Relaxed structures from a DFT study of an N vacancy near the interface of pseudomorphic Al0.25Ga0.75N on GaN(0001)

They can include metastable forms and reference structures, such as a clean host or a free molecule. Learned potentials proposed many of the starting structures, and made any amorphous part.

A periodic cell (Al20Ga140N159, charge +3), relaxed in r2SCAN:
319
Lattice="12.7344 0 0 0 11.0283 0 0 0 25.7721" pbc="T T T"
N 3.17 1.831 0.648
N 9.562 1.831 0.648
N -0.001 7.367 0.647
N -0.001 1.839 0.7
N 6.366 1.843 0.704
N 1.588 4.599 0.701
N 4.78 4.58 0.69
N 7.952 4.58 0.69
N 11.144 4.6 0.701
N 3.178 7.367 0.69
N 9.554 7.367 0.69
N 1.597 10.104 0.701
N 4.76 10.11 0.69
N 7.972 10.11 0.69
N 11.136 10.104 0.701
Ga 1.581 0.913 1.338
Ga 11.151 0.913 1.338
Ga 4.745 0.971 1.339
Ga 7.987 0.971 1.339
Ga 3.138 3.63 1.338
Ga 9.593 3.629 1.338
Ga 12.733 3.667 1.348
Ga 1.534 6.431 1.337
Ga 11.197 6.431 1.338
Ga -0.001 9.196 1.339
Ga 6.366 3.667 1.368
Ga 3.165 9.201 1.367
Ga 9.566 9.201 1.367
Ga 4.449 6.245 1.464
Ga 8.284 6.245 1.465
Ga 6.366 9.566 1.465
N 1.592 0.922 3.286
N 4.771 0.917 3.284
N 7.96 0.917 3.284
N 11.14 0.922 3.286
N 3.185 3.676 3.283
N 6.366 3.672 3.301
N 9.547 3.676 3.282
N 12.733 3.679 3.292
N 1.591 6.437 3.282
N 4.769 6.429 3.3
N 7.962 6.429 3.3
N 11.14 6.437 3.282
N 3.18 9.191 3.301
N 6.366 9.196 3.3
N 9.551 9.191 3.301
N 12.733 9.188 3.287
Ga -0.001 1.841 3.943
Ga 1.586 4.594 3.946
Ga 11.146 4.594 3.946
Ga 6.366 7.352 3.941
Ga 1.578 10.118 3.948
Ga 11.154 10.118 3.948
Ga 3.173 1.836 3.952
Ga 6.366 1.826 3.952
Ga 9.559 1.836 3.952
Ga 4.775 4.558 3.976
Ga 7.957 4.558 3.976
Ga -0.001 7.359 3.952
Ga 3.151 7.373 3.976
Ga 9.581 7.373 3.976
Ga 4.74 10.124 3.976
Ga 7.992 10.124 3.976
N -0.001 1.838 5.885
N 3.184 1.839 5.888
N 6.366 1.837 5.888
N 9.548 1.839 5.888
N 1.592 4.596 5.885
N 4.775 4.595 5.897
N 7.957 4.595 5.897
N 11.14 4.596 5.885
N -0.001 7.352 5.888
N 3.182 7.353 5.897
N 6.366 7.352 5.867
N 9.55 7.353 5.897
N 1.591 10.11 5.888
N 4.774 10.11 5.898
N 7.958 10.11 5.898
N 11.142 10.11 5.888
Ga 1.588 0.92 6.542
Ga 11.144 0.92 6.542
Ga 3.176 3.675 6.548
Ga 9.556 3.675 6.548
Ga 12.733 3.675 6.54
Ga 1.586 6.429 6.548
Ga 4.774 6.434 6.547
Ga 7.958 6.434 6.547
Ga 11.146 6.429 6.548
Ga -0.001 9.191 6.544
Ga 6.366 9.19 6.547
Ga 4.773 0.924 6.55
Ga 7.959 0.924 6.55
Ga 6.366 3.671 6.555
Ga 3.176 9.194 6.554
Ga 9.556 9.194 6.554
N 1.591 0.919 8.482
N 4.775 0.919 8.487
N 7.957 0.919 8.487
N 11.141 0.919 8.482
N 3.182 3.677 8.485
N 6.366 3.676 8.491
N 9.549 3.677 8.485
N 12.733 3.677 8.483
N 1.591 6.433 8.485
N 4.776 6.434 8.482
N 7.956 6.434 8.482
N 11.141 6.433 8.485
N 3.182 9.191 8.49
N 6.366 9.188 8.483
N 9.549 9.191 8.49
N 12.733 9.191 8.484
Ga -0.001 1.838 9.13
Ga 3.181 1.838 9.133
Ga 6.366 1.836 9.139
Ga 9.551 1.838 9.133
Ga 1.591 4.596 9.134
Ga 4.772 4.596 9.136
Ga 7.96 4.596 9.136
Ga 11.141 4.596 9.134
Ga -0.001 7.353 9.132
Ga 3.182 7.351 9.135
Ga 6.366 7.352 9.136
Ga 9.55 7.351 9.135
Ga 1.588 10.112 9.134
Ga 4.776 10.11 9.136
Ga 7.956 10.11 9.136
Ga 11.144 10.112 9.134
N -0.001 1.836 11.076
N 3.183 1.839 11.075
N 6.366 1.836 11.084
N 9.549 1.839 11.075
N 1.593 4.597 11.079
N 4.773 4.598 11.081
N 7.96 4.598 11.081
N 11.139 4.597 11.079
N 3.184 7.35 11.081
N 9.548 7.35 11.081
N -0.001 7.352 11.075
N 6.366 7.353 11.078
N 1.589 10.111 11.08
N 4.778 10.11 11.081
N 7.954 10.11 11.081
N 11.143 10.11 11.08
Ga 1.592 0.921 11.72
Ga 4.772 0.919 11.723
Ga 7.96 0.919 11.723
Ga 11.14 0.921 11.72
Ga 3.183 3.675 11.722
Ga 6.366 3.678 11.714
Ga 9.549 3.675 11.722
Ga 12.733 3.676 11.708
Ga 1.59 6.434 11.722
Ga 4.776 6.435 11.726
Ga 7.956 6.435 11.726
Ga 11.142 6.435 11.722
Ga -0.001 9.189 11.72
Ga 3.183 9.19 11.713
Ga 6.366 9.188 11.726
Ga 9.549 9.19 11.713
N 1.621 0.938 13.675
N 4.744 0.935 13.68
N 7.988 0.935 13.68
N 11.11 0.937 13.675
N 3.184 3.642 13.679
N 9.547 3.642 13.679
N 6.366 3.679 13.659
N 12.733 3.676 13.651
N 1.561 6.452 13.679
N 4.807 6.452 13.683
N 7.925 6.452 13.683
N 11.171 6.452 13.678
N 3.184 9.19 13.659
N 6.366 9.153 13.684
N 9.547 9.19 13.659
N 12.733 9.155 13.676
Ga -0.001 1.839 14.287
Al 3.182 1.838 14.275
Ga 6.366 1.839 14.288
Al 9.55 1.838 14.275
Ga 1.59 4.595 14.287
Ga 4.774 4.598 14.295
Ga 7.958 4.598 14.295
Ga 11.142 4.595 14.287
Al -0.001 7.353 14.275
Ga 3.184 7.352 14.294
Al 6.366 7.352 14.287
Ga 9.548 7.352 14.294
Ga 1.59 10.11 14.287
Ga 4.776 10.108 14.295
Ga 7.956 10.108 14.295
Ga 11.142 10.11 14.287
N 3.182 1.838 16.171
N 9.55 1.838 16.171
N -0.001 1.874 16.245
N 6.366 1.875 16.246
N 1.558 4.577 16.245
N 11.173 4.577 16.245
N -0.001 7.353 16.17
N 6.366 7.353 16.189
N 1.621 10.092 16.245
N 11.111 10.092 16.245
N 4.804 4.583 16.259
N 7.928 4.582 16.259
N 3.186 7.386 16.258
N 9.546 7.386 16.258
N 4.748 10.09 16.259
N 7.984 10.09 16.259
Ga 1.595 0.923 16.837
Ga 4.768 0.926 16.836
Ga 7.964 0.926 16.836
Ga 11.137 0.922 16.837
Ga 3.178 3.669 16.836
Al 6.366 3.675 16.835
Ga 9.554 3.669 16.836
Al 12.733 3.675 16.835
Ga 1.582 6.434 16.835
Ga 11.15 6.434 16.835
Al 3.179 9.192 16.835
Al 9.552 9.192 16.835
Ga 12.733 9.184 16.837
Ga 4.784 6.44 16.858
Ga 7.948 6.439 16.858
Ga 6.366 9.179 16.858
N 6.366 3.671 18.734
N 12.733 3.676 18.734
N 3.177 9.194 18.733
N 9.555 9.194 18.733
N 1.621 0.938 18.802
N 4.74 0.943 18.802
N 7.992 0.944 18.802
N 11.111 0.938 18.802
N 3.177 3.637 18.801
N 9.555 3.637 18.801
N 1.554 6.45 18.8
N 11.178 6.45 18.8
N 4.814 6.457 18.847
N 7.918 6.457 18.847
N 6.366 9.145 18.847
N 12.733 9.152 18.802
Ga -0.001 1.845 19.392
Al 3.176 1.838 19.391
Ga 6.366 1.84 19.39
Al 9.556 1.838 19.391
Ga 1.582 4.591 19.39
Ga 4.775 4.575 19.378
Ga 7.957 4.575 19.378
Ga 11.15 4.591 19.39
Al -0.001 7.354 19.39
Ga 3.165 7.365 19.377
Al 6.366 7.353 19.449
Ga 9.567 7.365 19.377
Ga 1.589 10.11 19.391
Ga 4.754 10.117 19.378
Ga 7.978 10.117 19.378
Ga 11.143 10.11 19.391
N 3.174 1.836 21.29
N 9.559 1.836 21.29
N -0.001 7.357 21.29
N -0.001 1.877 21.361
N 6.366 1.872 21.364
N 4.799 4.548 21.352
N 7.933 4.548 21.352
N 1.555 4.578 21.362
N 11.177 4.578 21.362
N 3.156 7.399 21.351
N 9.576 7.399 21.351
N 1.619 10.092 21.361
N 4.72 10.11 21.351
N 8.012 10.11 21.351
N 11.113 10.092 21.361
N 6.366 7.352 21.461
Ga 4.757 0.942 21.95
Ga 7.975 0.942 21.95
Ga 3.163 3.655 21.95
Ga 9.569 3.655 21.95
Ga 1.565 6.433 21.95
Ga 4.683 6.381 21.881
Ga 8.049 6.381 21.881
Ga 11.167 6.434 21.95
Ga 6.366 9.296 21.881
Ga 1.588 0.92 21.951
Ga 11.144 0.92 21.951
Al 6.366 3.666 21.95
Al 12.733 3.673 21.954
Al 3.169 9.198 21.95
Al 9.563 9.198 21.95
Ga 12.733 9.187 21.95
Al 6.366 7.352 23.778
N 1.623 0.937 23.918
N 4.739 0.941 23.922
N 7.993 0.941 23.922
N 11.109 0.937 23.918
N 3.181 3.636 23.921
N 9.551 3.636 23.921
N 6.366 3.678 23.858
N 12.733 3.676 23.857
N 4.78 6.436 23.894
N 7.952 6.436 23.894
N 1.555 6.454 23.921
N 11.176 6.455 23.921
N 3.184 9.19 23.857
N 6.366 9.184 23.894
N 9.548 9.19 23.857
N 12.733 9.152 23.919
Ga -0.001 1.841 24.513
Al 3.174 1.836 24.513
Ga 6.366 1.839 24.509
Al 9.558 1.836 24.513
Ga 1.582 4.593 24.509
Ga 4.775 4.582 24.491
Ga 7.957 4.582 24.492
Ga 11.15 4.593 24.509
Al -0.001 7.359 24.513
Ga 3.173 7.362 24.491
Ga 9.559 7.362 24.491
Ga 1.588 10.112 24.512
Ga 4.761 10.112 24.492
Ga 7.971 10.112 24.492
Ga 11.144 10.111 24.512

A periodic cell (Al20Ga140N159, net moment 1 μB), relaxed in r2SCAN:
319
Lattice="12.7344 0 0 0 11.0283 0 0 0 25.7721" pbc="T T T"
N 0.008 1.842 0.713
N 3.199 1.805 0.669
N 6.377 1.852 0.716
N 9.551 1.88 0.672
N 1.588 4.583 0.71
N 4.756 4.558 0.698
N 11.143 4.604 0.714
N 7.928 4.688 0.732
N 0.005 7.354 0.666
N 3.163 7.35 0.698
N 9.585 7.379 0.708
N 4.847 10.043 0.732
N 1.616 10.102 0.713
N 8.007 10.15 0.709
N 11.164 10.129 0.713
Ga 4.819 6.444 1.228
Ga 1.602 0.913 1.34
Ga 4.8 0.892 1.34
Ga 7.975 0.948 1.345
Ga 11.138 0.943 1.339
Ga 3.176 3.647 1.338
Ga 6.364 3.697 1.349
Ga 9.532 3.721 1.343
Ga 1.586 6.426 1.338
Ga 11.156 6.442 1.343
Ga 0.016 9.187 1.337
Ga 3.211 9.178 1.349
Ga 12.729 3.676 1.351
Ga 7.912 6.595 1.356
Ga 6.495 9.094 1.362
Ga 9.578 9.211 1.351
N 4.797 6.445 3.235
N 1.597 0.922 3.295
N 4.781 0.92 3.293
N 7.967 0.929 3.299
N 11.144 0.929 3.295
N 0 3.68 3.302
N 3.185 3.674 3.292
N 6.37 3.68 3.299
N 9.551 3.687 3.296
N 1.596 6.434 3.292
N 7.961 6.446 3.313
N 11.15 6.441 3.297
N 0.008 9.192 3.293
N 3.192 9.192 3.299
N 6.38 9.195 3.319
N 9.562 9.2 3.303
Ga 0.005 1.841 3.932
Ga 3.19 1.838 3.932
Ga 6.371 1.843 3.932
Ga 9.555 1.85 3.936
Ga 1.596 4.596 3.93
Ga 4.778 4.61 3.907
Ga 7.959 4.605 3.929
Ga 11.144 4.603 3.934
Ga 3.201 7.348 3.907
Ga 0.008 7.356 3.935
Ga 6.367 7.357 3.943
Ga 9.559 7.363 3.937
Ga 1.6 10.11 3.93
Ga 4.783 10.112 3.93
Ga 7.972 10.12 3.94
Ga 11.154 10.118 3.932
N 0.004 1.841 5.888
N 3.188 1.841 5.887
N 6.37 1.842 5.887
N 9.555 1.844 5.89
N 1.595 4.598 5.885
N 4.777 4.603 5.871
N 7.961 4.6 5.887
N 11.145 4.6 5.889
N 0.005 7.356 5.889
N 3.191 7.352 5.871
N 6.367 7.354 5.895
N 9.556 7.358 5.892
N 1.597 10.111 5.886
N 4.779 10.113 5.888
N 7.966 10.116 5.894
N 11.149 10.115 5.888
Ga 1.596 0.921 6.523
Ga 4.779 0.921 6.524
Ga 7.962 0.926 6.526
Ga 11.146 0.924 6.525
Ga 0.003 3.679 6.524
Ga 3.189 3.681 6.517
Ga 6.367 3.683 6.518
Ga 9.552 3.682 6.525
Ga 1.599 6.436 6.517
Ga 4.776 6.435 6.524
Ga 7.962 6.437 6.524
Ga 11.147 6.437 6.525
Ga 0.005 9.194 6.524
Ga 3.189 9.189 6.518
Ga 6.371 9.195 6.524
Ga 9.557 9.196 6.528
N 1.593 0.921 8.478
N 4.777 0.921 8.479
N 7.96 0.923 8.48
N 11.144 0.922 8.48
N 0.001 3.678 8.481
N 3.186 3.679 8.474
N 6.367 3.68 8.478
N 9.552 3.679 8.48
N 1.595 6.436 8.474
N 4.776 6.435 8.478
N 7.961 6.436 8.479
N 11.144 6.436 8.48
N 0.002 9.193 8.479
N 3.185 9.19 8.478
N 6.369 9.193 8.479
N 9.553 9.193 8.484
Ga 0.002 1.839 9.116
Ga 3.185 1.841 9.112
Ga 6.368 1.84 9.115
Ga 9.552 1.841 9.115
Ga 1.595 4.598 9.113
Ga 4.775 4.598 9.116
Ga 7.96 4.598 9.115
Ga 11.143 4.598 9.116
Ga 0.003 7.354 9.112
Ga 3.185 7.353 9.116
Ga 6.368 7.354 9.113
Ga 9.552 7.353 9.117
Ga 1.593 10.111 9.114
Ga 4.777 10.111 9.114
Ga 7.959 10.113 9.117
Ga 11.146 10.113 9.117
N 0 1.836 11.072
N 3.183 1.839 11.066
N 6.367 1.837 11.072
N 9.55 1.839 11.068
N 1.594 4.597 11.07
N 4.772 4.597 11.072
N 7.96 4.597 11.072
N 11.14 4.597 11.073
N 0 7.353 11.066
N 3.183 7.35 11.072
N 6.366 7.353 11.067
N 9.55 7.351 11.073
N 1.589 10.111 11.071
N 4.777 10.111 11.072
N 7.956 10.112 11.073
N 11.145 10.112 11.073
Ga 1.593 0.92 11.71
Ga 4.773 0.921 11.709
Ga 7.96 0.921 11.711
Ga 11.14 0.921 11.711
Ga -0.001 3.677 11.698
Ga 3.183 3.675 11.71
Ga 6.366 3.677 11.7
Ga 9.55 3.675 11.711
Ga 1.589 6.434 11.71
Ga 4.776 6.435 11.71
Ga 7.956 6.435 11.71
Ga 11.143 6.435 11.71
Ga 0 9.189 11.71
Ga 3.183 9.191 11.699
Ga 6.366 9.189 11.71
Ga 9.55 9.191 11.7
N 6.364 3.675 13.648
N 12.731 3.675 13.647
N 3.181 9.19 13.647
N 9.548 9.19 13.648
N 1.62 0.936 13.67
N 4.742 0.936 13.67
N 7.987 0.936 13.671
N 11.108 0.936 13.672
N 3.181 3.639 13.671
N 9.547 3.64 13.671
N 1.558 6.45 13.671
N 4.803 6.45 13.671
N 7.925 6.45 13.671
N 11.17 6.451 13.671
N 6.364 9.154 13.671
N 12.731 9.154 13.671
Al 3.181 1.837 14.274
Ga 6.364 1.837 14.287
Al 9.548 1.837 14.275
Ga 12.731 1.838 14.287
Ga 1.588 4.594 14.286
Ga 4.772 4.594 14.287
Ga 7.956 4.594 14.287
Ga 11.14 4.594 14.287
Ga 3.18 7.352 14.287
Al 6.364 7.351 14.275
Ga 9.548 7.352 14.287
Al 12.731 7.351 14.274
Ga 1.589 10.108 14.286
Ga 4.772 10.108 14.286
Ga 7.956 10.108 14.288
Ga 11.139 10.108 14.288
N 3.179 1.835 16.168
N 9.546 1.836 16.17
N 6.363 1.871 16.244
N 12.73 1.871 16.244
N 1.555 4.574 16.242
N 4.802 4.574 16.244
N 7.923 4.575 16.244
N 11.168 4.575 16.244
N 3.179 7.386 16.244
N 6.362 7.35 16.169
N 9.545 7.386 16.245
N 12.728 7.35 16.168
N 1.618 10.089 16.243
N 4.74 10.089 16.244
N 7.985 10.089 16.245
N 11.106 10.089 16.245
Ga 1.593 0.92 16.848
Ga 4.765 0.919 16.848
Ga 11.131 0.921 16.849
Ga 3.178 3.665 16.846
Al 6.363 3.673 16.843
Ga 9.545 3.667 16.849
Al 12.728 3.674 16.843
Ga 1.579 6.434 16.845
Ga 4.776 6.434 16.847
Ga 7.948 6.434 16.848
Ga 11.143 6.435 16.849
Al 3.179 9.189 16.843
Ga 6.362 9.181 16.849
Al 9.545 9.188 16.846
Ga 12.729 9.181 16.848
Ga 7.96 0.92 16.85
N 6.363 3.671 18.735
N 12.726 3.672 18.735
N 3.178 9.189 18.734
N 9.543 9.187 18.74
N 1.618 0.934 18.805
N 4.737 0.933 18.806
N 7.986 0.933 18.809
N 11.102 0.936 18.806
N 3.175 3.631 18.802
N 9.543 3.635 18.807
N 1.549 6.448 18.802
N 4.8 6.448 18.806
N 7.918 6.449 18.807
N 11.166 6.449 18.806
N 6.361 9.148 18.807
N 12.727 9.149 18.805
Al 3.178 1.831 19.409
Ga 6.361 1.84 19.412
Al 9.544 1.836 19.412
Ga 12.728 1.841 19.41
Ga 1.578 4.587 19.407
Ga 4.773 4.582 19.403
Ga 7.946 4.59 19.412
Ga 11.14 4.588 19.411
Al 6.359 7.348 19.408
Al 12.726 7.349 19.407
Ga 3.172 7.357 19.402
Ga 9.542 7.355 19.413
Ga 1.591 10.103 19.41
Ga 4.765 10.101 19.413
Ga 7.957 10.102 19.415
Ga 11.131 10.104 19.411
N 3.179 1.826 21.298
N 9.543 1.838 21.301
N 6.354 7.345 21.301
N 12.723 7.349 21.296
N 6.36 1.871 21.37
N 12.728 1.872 21.368
N 1.55 4.569 21.364
N 4.799 4.561 21.359
N 7.916 4.577 21.373
N 11.166 4.572 21.369
N 3.167 7.389 21.358
N 9.537 7.386 21.375
N 1.619 10.085 21.367
N 4.741 10.081 21.374
N 7.981 10.084 21.377
N 11.103 10.088 21.369
Ga 4.757 6.422 21.941
Ga 1.591 0.917 21.974
Ga 4.764 0.914 21.979
Ga 7.959 0.92 21.976
Ga 11.129 0.922 21.975
Ga 3.172 3.657 21.968
Al 6.36 3.671 21.974
Ga 9.54 3.669 21.979
Al 12.725 3.672 21.973
Ga 1.572 6.43 21.967
Ga 7.938 6.436 21.978
Ga 11.14 6.433 21.973
Al 3.177 9.186 21.974
Ga 6.36 9.171 21.98
Al 9.546 9.188 21.976
Ga 12.728 9.179 21.973
N 1.621 0.932 23.929
N 4.743 0.921 23.938
N 7.99 0.936 23.929
N 11.1 0.944 23.931
N 3.169 3.616 23.923
N 9.534 3.646 23.937
N 6.363 3.673 23.866
N 12.722 3.673 23.865
N 1.539 6.444 23.921
N 4.765 6.425 23.893
N 11.164 6.453 23.927
N 12.731 9.148 23.929
N 3.184 9.185 23.866
N 9.551 9.192 23.865
N 7.897 6.464 23.957
N 6.366 9.119 23.961
Al 3.181 1.82 24.544
Ga 6.366 1.839 24.538
Al 9.544 1.847 24.547
Ga 12.731 1.841 24.534
Ga 1.579 4.584 24.531
Ga 4.761 4.567 24.526
Ga 11.138 4.595 24.535
Al 6.302 7.311 24.503
Al 12.724 7.349 24.542
Ga 3.157 7.351 24.525
Ga 9.547 7.365 24.539
Ga 1.595 10.101 24.535
Ga 7.97 10.107 24.541
Ga 11.14 10.112 24.535
Ga 7.939 4.602 24.554
Ga 4.775 10.089 24.554

A periodic cell (Al20Ga140N159, charge +2, net moment 1 μB), relaxed in r2SCAN:
319
Lattice="12.7344 0 0 0 11.0283 0 0 0 25.7721" pbc="T T T"
N 3.182 1.836 0.657
N 6.365 1.841 0.705
N 9.549 1.836 0.657
N 12.733 1.84 0.704
N 1.59 4.597 0.705
N 4.784 4.596 0.698
N 7.947 4.596 0.698
N 11.141 4.597 0.705
N 3.188 7.363 0.698
N 9.543 7.362 0.698
N 12.732 7.359 0.657
N 1.595 10.107 0.704
N 4.769 10.1 0.698
N 7.961 10.101 0.698
N 11.136 10.108 0.704
Ga 1.588 0.92 1.337
Ga 4.761 0.945 1.342
Ga 7.97 0.946 1.342
Ga 11.143 0.92 1.337
Ga 3.16 3.654 1.341
Ga 9.571 3.654 1.341
Ga 12.732 3.671 1.349
Ga 1.561 6.43 1.34
Ga 11.17 6.43 1.34
Ga 12.732 9.192 1.338
Ga 6.365 3.668 1.361
Ga 4.628 6.351 1.406
Ga 8.102 6.351 1.405
Ga 3.169 9.198 1.36
Ga 9.561 9.198 1.36
Ga 6.365 9.356 1.406
N 1.592 0.922 3.287
N 4.772 0.918 3.287
N 7.959 0.918 3.287
N 11.139 0.922 3.287
N 3.184 3.676 3.286
N 6.365 3.673 3.299
N 9.546 3.676 3.286
N 12.732 3.679 3.294
N 1.59 6.436 3.286
N 4.774 6.434 3.3
N 7.956 6.434 3.3
N 11.14 6.436 3.286
N 3.181 9.191 3.299
N 6.365 9.189 3.3
N 9.55 9.191 3.299
N 12.732 9.189 3.288
Ga 3.176 1.837 3.945
Ga 6.365 1.83 3.945
Ga 9.554 1.837 3.945
Ga 12.733 1.84 3.938
Ga 1.588 4.595 3.941
Ga 11.143 4.595 3.941
Ga 6.365 7.352 3.95
Ga 12.733 7.357 3.944
Ga 1.582 10.116 3.941
Ga 11.149 10.116 3.941
Ga 4.774 4.573 3.957
Ga 7.957 4.573 3.957
Ga 3.163 7.364 3.957
Ga 9.568 7.365 3.957
Ga 4.753 10.119 3.957
Ga 7.977 10.119 3.957
N 3.183 1.839 5.886
N 6.365 1.838 5.887
N 9.548 1.839 5.887
N 12.733 1.839 5.884
N 1.591 4.596 5.884
N 4.774 4.596 5.891
N 7.957 4.596 5.89
N 11.14 4.596 5.884
N 3.183 7.353 5.89
N 6.365 7.353 5.882
N 9.549 7.353 5.89
N 12.733 7.353 5.886
N 1.59 10.11 5.885
N 4.774 10.11 5.891
N 7.957 10.11 5.891
N 11.141 10.11 5.885
Ga 1.588 0.92 6.534
Ga 4.773 0.923 6.539
Ga 7.958 0.923 6.539
Ga 11.143 0.92 6.534
Ga 3.178 3.676 6.538
Ga 6.365 3.674 6.542
Ga 9.553 3.676 6.538
Ga 12.732 3.676 6.533
Ga 1.587 6.431 6.538
Ga 4.772 6.433 6.54
Ga 7.958 6.433 6.54
Ga 11.143 6.431 6.538
Ga 3.178 9.193 6.541
Ga 6.365 9.192 6.54
Ga 9.553 9.193 6.541
Ga 12.732 9.192 6.535
N 1.59 0.92 8.479
N 4.774 0.919 8.482
N 7.957 0.919 8.482
N 11.14 0.92 8.479
N 3.182 3.677 8.481
N 6.365 3.676 8.485
N 9.549 3.677 8.481
N 12.732 3.677 8.481
N 1.59 6.434 8.481
N 4.774 6.434 8.481
N 7.956 6.434 8.481
N 11.14 6.434 8.481
N 3.182 9.191 8.485
N 6.365 9.19 8.481
N 9.549 9.191 8.485
N 12.732 9.191 8.48
Ga 3.181 1.839 9.124
Ga 6.365 1.837 9.129
Ga 9.55 1.839 9.124
Ga 12.733 1.838 9.124
Ga 1.59 4.596 9.126
Ga 4.772 4.596 9.128
Ga 7.959 4.596 9.128
Ga 11.14 4.596 9.126
Ga 3.181 7.351 9.128
Ga 6.365 7.353 9.127
Ga 9.55 7.351 9.128
Ga 12.733 7.354 9.124
Ga 1.588 10.112 9.126
Ga 4.774 10.111 9.128
Ga 7.956 10.111 9.128
Ga 11.143 10.112 9.126
N 3.182 1.839 11.071
N 6.365 1.836 11.078
N 9.549 1.839 11.071
N 12.733 1.836 11.074
N 1.593 4.597 11.075
N 4.771 4.598 11.077
N 7.959 4.598 11.077
N 11.138 4.597 11.075
N 3.182 7.35 11.076
N 6.365 7.353 11.072
N 9.549 7.35 11.076
N 12.733 7.353 11.07
N 1.588 10.111 11.075
N 4.776 10.111 11.077
N 7.954 10.111 11.077
N 11.143 10.111 11.075
Ga 1.591 0.921 11.716
Ga 4.772 0.92 11.718
Ga 7.959 0.92 11.718
Ga 11.139 0.921 11.716
Ga 3.182 3.675 11.717
Ga 6.365 3.677 11.707
Ga 9.549 3.675 11.717
Ga 12.732 3.676 11.705
Ga 1.588 6.435 11.717
Ga 4.775 6.435 11.719
Ga 7.956 6.435 11.719
Ga 11.142 6.435 11.717
Ga 3.182 9.191 11.707
Ga 6.365 9.189 11.719
Ga 9.549 9.191 11.707
Ga 12.732 9.189 11.716
N 12.732 3.677 13.65
N 1.621 0.938 13.673
N 4.742 0.937 13.675
N 7.988 0.937 13.675
N 11.11 0.938 13.673
N 3.182 3.641 13.675
N 9.548 3.641 13.675
N 6.365 3.678 13.653
N 1.559 6.452 13.675
N 4.805 6.452 13.677
N 7.926 6.452 13.677
N 11.171 6.452 13.675
N 3.182 9.191 13.652
N 6.365 9.155 13.677
N 9.548 9.191 13.652
N 12.732 9.155 13.673
Al 3.181 1.839 14.275
Ga 6.365 1.839 14.287
Al 9.549 1.839 14.275
Ga 12.733 1.839 14.287
Ga 1.589 4.595 14.287
Ga 4.773 4.596 14.289
Ga 7.957 4.596 14.29
Ga 11.141 4.596 14.287
Ga 3.182 7.353 14.289
Al 6.365 7.353 14.279
Ga 9.549 7.353 14.289
Al 12.733 7.353 14.274
Ga 1.59 10.11 14.287
Ga 4.774 10.109 14.289
Ga 7.957 10.11 14.289
Ga 11.141 10.11 14.287
N 3.182 1.839 16.17
N 9.55 1.839 16.17
N 6.365 1.875 16.246
N 12.733 1.874 16.245
N 1.558 4.578 16.245
N 11.172 4.578 16.245
N 3.183 7.388 16.25
N 6.365 7.353 16.178
N 9.548 7.388 16.25
N 12.733 7.353 16.17
N 1.62 10.092 16.245
N 11.11 10.092 16.245
N 4.804 4.58 16.25
N 7.927 4.579 16.25
N 4.744 10.091 16.25
N 7.987 10.092 16.25
Ga 1.595 0.923 16.841
Ga 4.767 0.925 16.84
Ga 7.964 0.925 16.84
Ga 11.136 0.923 16.841
Ga 3.179 3.669 16.84
Al 6.365 3.676 16.838
Ga 9.551 3.669 16.84
Al 12.732 3.676 16.838
Ga 1.582 6.436 16.84
Ga 4.78 6.438 16.847
Ga 7.951 6.438 16.847
Ga 11.148 6.436 16.84
Al 3.18 9.192 16.837
Ga 6.365 9.183 16.847
Al 9.55 9.192 16.837
Ga 12.732 9.184 16.841
N 6.365 3.675 18.736
N 12.732 3.677 18.735
N 3.179 9.192 18.735
N 9.551 9.192 18.735
N 1.622 0.939 18.804
N 4.74 0.941 18.804
N 7.991 0.941 18.804
N 11.109 0.939 18.804
N 3.179 3.638 18.804
N 9.551 3.638 18.804
N 1.555 6.452 18.804
N 4.808 6.454 18.819
N 7.923 6.454 18.819
N 11.175 6.452 18.804
N 6.365 9.151 18.819
N 12.732 9.153 18.804
Al 3.179 1.838 19.398
Ga 6.365 1.843 19.396
Al 9.552 1.838 19.398
Ga 12.733 1.845 19.398
Ga 1.583 4.592 19.397
Ga 4.776 4.585 19.389
Ga 7.954 4.585 19.389
Ga 11.148 4.592 19.397
Ga 3.173 7.362 19.389
Al 6.365 7.353 19.41
Ga 9.557 7.362 19.389
Al 12.733 7.354 19.398
Ga 1.592 10.109 19.397
Ga 4.761 10.112 19.389
Ga 7.969 10.112 19.389
Ga 11.139 10.109 19.397
N 3.179 1.838 21.294
N 9.552 1.838 21.294
N 6.366 7.353 21.34
N 12.733 7.355 21.294
N 6.365 1.875 21.365
N 12.733 1.877 21.364
N 1.556 4.577 21.365
N 4.803 4.566 21.362
N 7.927 4.566 21.362
N 11.175 4.577 21.365
N 3.172 7.394 21.361
N 9.559 7.394 21.361
N 1.621 10.092 21.364
N 4.733 10.098 21.361
N 7.998 10.098 21.361
N 11.11 10.092 21.364
Ga 4.743 6.417 21.909
Ga 7.988 6.416 21.909
Ga 6.365 9.226 21.909
Ga 1.592 0.923 21.958
Ga 4.763 0.932 21.956
Ga 7.968 0.932 21.956
Ga 11.139 0.923 21.958
Ga 3.172 3.664 21.956
Al 6.365 3.671 21.956
Ga 9.558 3.664 21.956
Al 12.732 3.675 21.961
Ga 1.575 6.435 21.956
Ga 11.156 6.435 21.956
Al 3.174 9.195 21.956
Al 9.556 9.195 21.956
Ga 12.732 9.186 21.957
N 1.624 0.94 23.922
N 4.739 0.94 23.924
N 7.992 0.94 23.924
N 11.106 0.94 23.922
N 3.182 3.637 23.924
N 9.549 3.637 23.924
N 6.365 3.677 23.86
N 12.732 3.677 23.86
N 4.791 6.444 23.918
N 7.94 6.444 23.917
N 1.555 6.454 23.924
N 11.175 6.454 23.924
N 3.182 9.191 23.859
N 6.365 9.171 23.917
N 9.548 9.191 23.859
N 12.732 9.151 23.922
Al 6.366 7.353 24.145
Al 3.177 1.837 24.525
Ga 6.365 1.839 24.518
Al 9.554 1.837 24.525
Ga 12.733 1.843 24.52
Ga 1.583 4.592 24.519
Ga 4.775 4.578 24.509
Ga 7.956 4.577 24.509
Ga 11.148 4.593 24.518
Ga 3.167 7.365 24.509
Ga 9.564 7.365 24.509
Al 12.733 7.356 24.525
Ga 1.587 10.112 24.519
Ga 4.755 10.116 24.509
Ga 7.975 10.116 24.509
Ga 11.143 10.112 24.519
